Relaxed structures: Pd(001) on Sc2Si2O7(111) (thortveitite structure)

The metal film is strained to fit the substrate, and the learned potential PET-MAD placed it. DFT then relaxed the substrate's upper half and the film's two nearest planes, with the rest of the film rigid.

The interface (42 O, 44 Pd, 12 Sc and 12 Si atoms), relaxed in r2SCAN+rVV10:
110
Lattice="4.5865 7.5202 0 -6.0973 7.5202 0 0 0 27.3161" pbc="T T F"
O -4.269 7.024 5.5
O 1.073 7.024 5.5
O 0.231 3.629 5.749
O -0.524 11.15 5.749
Sc -3.671 4.913 6.073
Sc 1.671 4.913 6.073
O -1.852 8.841 6.229
O 3.49 8.841 6.229
Si -3.128 7.785 6.412
Si 2.214 7.785 6.412
O -2.317 3.629 6.473
O -3.072 11.149 6.473
Si -0.884 2.968 6.692
O -2.225 6.455 6.745
O 3.117 6.454 6.745
Si -1.64 10.488 6.692
Sc -5.749 7.149 7.118
Sc -0.407 7.149 7.118
O -4.136 8.476 7.489
O 1.205 8.476 7.489
O 0.691 5.547 7.778
O -0.064 13.067 7.778
O -0.398 2.961 8.274
O -1.153 10.481 8.274
O -0.147 0.275 9.023
O -0.903 7.796 9.023
Sc -4.848 9.473 9.075
Sc 0.494 9.473 9.075
O -3.136 3.898 9.331
O 2.205 3.898 9.331
Si -4.029 5.262 9.255
Si 1.313 5.262 9.255
O -3.083 6.495 9.672
O 2.259 6.495 9.672
Sc -1.336 3.423 10.132
Si -2.113 7.702 10.108
Si 3.23 7.702 10.108
O -3.003 9.061 10.06
O 2.34 9.059 10.053
Sc -2.093 10.948 10.136
O 0.031 5.113 10.259
O -0.722 12.633 10.265
O 0.325 2.407 10.981
O -0.438 9.932 10.983
O -1.515 7.369 11.588
O 3.843 7.383 11.591
O -2.014 4.394 11.783
O -2.76 11.929 11.798
Sc -0.401 5.762 12.159
Sc -1.164 13.284 12.165
Si 0.785 2.423 12.557
O -3.893 6.386 12.559
O 1.451 6.427 12.558
Si 0.037 9.91 12.553
O -3.923 9.219 12.818
O 1.451 9.24 12.774
Si -3.03 5.028 12.871
Si 2.314 5.072 12.873
O 1.007 4.056 12.969
O 0.24 11.54 13.018
Sc -2.615 7.941 13.388
Sc 2.765 7.998 13.386
O -1.111 9.296 13.512
O -0.376 1.912 13.556
O -1.836 5.728 13.781
O 3.498 5.778 13.805
Pd 0.099 2.722 15.667
Pd -0.921 9.093 15.679
Pd -2.402 3.361 15.839
Pd 0.834 5.501 15.829
Pd -1.628 6.313 15.823
Pd -4.156 6.916 15.813
Pd -3.492 9.551 15.794
Pd -0.23 11.785 15.806
Pd -2.781 12.248 15.753
Pd 4.024 7.547 15.907
Pd 1.507 8.19 15.852
Pd 1.706 3.762 17.76
Pd -0.772 4.448 17.767
Pd -3.247 5.178 17.8
Pd 2.413 6.486 17.813
Pd -0.089 7.216 17.811
Pd -2.556 7.934 17.794
Pd -5.064 8.601 17.815
Pd 3.116 9.261 17.818
Pd 0.598 9.941 17.811
Pd -1.885 10.643 17.775
Pd -1.176 13.348 17.818
Pd 0.125 2.764 19.786
Pd -2.372 3.448 19.786
Pd 0.821 5.499 19.786
Pd -1.676 6.182 19.786
Pd -4.172 6.866 19.786
Pd 4.015 7.55 19.786
Pd 1.518 8.233 19.786
Pd -0.979 8.917 19.786
Pd -3.476 9.601 19.786
Pd -0.282 11.652 19.786
Pd -2.779 12.335 19.786
Pd 1.721 3.79 21.732
Pd -0.775 4.473 21.732
Pd -3.272 5.157 21.732
Pd 2.418 6.524 21.732
Pd -0.079 7.208 21.732
Pd -2.576 7.891 21.732
Pd -5.073 8.575 21.732
Pd 3.114 9.259 21.732
Pd 0.618 9.942 21.732
Pd -1.879 10.626 21.732
Pd -1.183 13.361 21.732

The substrate's slab alone (42 O, 12 Sc and 12 Si atoms), relaxed in r2SCAN+rVV10:
66
Lattice="4.5865 7.5202 0 -6.0973 7.5202 0 0 0 27.3161" pbc="T T F"
O -4.269 7.024 5.5
O 1.073 7.024 5.5
O 0.231 3.629 5.749
O -0.524 11.15 5.749
Sc -3.671 4.913 6.073
Sc 1.671 4.913 6.073
O -1.852 8.841 6.229
O 3.49 8.841 6.229
Si -3.128 7.785 6.411
Si 2.214 7.785 6.411
O -2.317 3.629 6.473
O -3.072 11.149 6.473
Si -0.884 2.968 6.692
O -2.225 6.455 6.745
O 3.117 6.454 6.745
Si -1.64 10.488 6.692
Sc -5.749 7.149 7.118
Sc -0.407 7.149 7.118
O -4.136 8.476 7.489
O 1.205 8.476 7.489
O 0.691 5.547 7.778
O -0.064 13.067 7.778
O -0.398 2.961 8.274
O -1.153 10.481 8.274
O -0.147 0.275 9.023
O -0.903 7.796 9.023
Sc -4.848 9.473 9.075
Sc 0.494 9.473 9.075
O -3.136 3.898 9.331
O 2.205 3.898 9.331
Si -4.029 5.262 9.255
Si 1.313 5.262 9.255
O -3.083 6.495 9.672
O 2.259 6.495 9.672
Sc -1.328 3.432 10.147
Si -2.117 7.703 10.085
Si 3.225 7.703 10.085
O -3.003 9.061 10.067
O 2.339 9.061 10.067
Sc -2.083 10.952 10.147
O 0.026 5.114 10.261
O -0.729 12.634 10.261
O 0.342 2.437 11.008
O -0.414 9.957 11.008
O -1.495 7.367 11.55
O 3.847 7.367 11.55
O -2.023 4.391 11.809
O -2.778 11.912 11.809
Sc -0.432 5.73 12.193
Sc -1.187 13.25 12.193
O -3.938 6.417 12.511
O 1.403 6.417 12.511
Si 0.763 2.411 12.615
Si 0.007 9.931 12.615
Si -3.04 5.09 12.872
Si 2.302 5.09 12.872
O -3.949 9.202 12.892
O 1.393 9.202 12.892
O 1.016 4.05 13.07
O 0.26 11.57 13.07
Sc -2.536 7.972 13.236
Sc 2.806 7.972 13.236
O -0.409 1.812 13.53
O -1.164 9.332 13.53
O -1.917 5.862 13.799
O 3.425 5.862 13.799

The strained film alone (44 Pd atoms), relaxed in r2SCAN+rVV10:
44
Lattice="4.5865 7.5202 0 -6.0973 7.5202 0 0 0 27.3161" pbc="T T F"
Pd 1.179 2.184 15.7
Pd -1.317 2.867 15.7
Pd 1.876 4.918 15.7
Pd -0.621 5.602 15.7
Pd -3.118 6.286 15.7
Pd -5.614 6.969 15.7
Pd 2.573 7.653 15.7
Pd 0.076 8.336 15.7
Pd -2.421 9.02 15.7
Pd 0.772 11.071 15.7
Pd -1.725 11.755 15.7
Pd -0.416 1.158 17.674
Pd 0.28 3.893 17.674
Pd -2.216 4.577 17.674
Pd 3.474 5.944 17.674
Pd 0.977 6.628 17.674
Pd -1.52 7.311 17.674
Pd -4.017 7.995 17.674
Pd 1.674 9.362 17.674
Pd -0.823 10.046 17.674
Pd -3.32 10.73 17.674
Pd -0.127 12.781 17.674
Pd 1.182 2.185 19.657
Pd -1.315 2.869 19.657
Pd 1.879 4.92 19.657
Pd -0.618 5.603 19.657
Pd -3.115 6.287 19.657
Pd -5.612 6.971 19.657
Pd 2.575 7.654 19.657
Pd 0.078 8.338 19.657
Pd -2.418 9.022 19.657
Pd 0.775 11.072 19.657
Pd -1.722 11.756 19.657
Pd -0.415 1.159 21.603
Pd 0.282 3.894 21.603
Pd -2.215 4.578 21.603
Pd 3.475 5.945 21.603
Pd 0.978 6.629 21.603
Pd -1.518 7.312 21.603
Pd -4.015 7.996 21.603
Pd 1.675 9.363 21.603
Pd -0.822 10.047 21.603
Pd -3.319 10.731 21.603
Pd -0.125 12.782 21.603
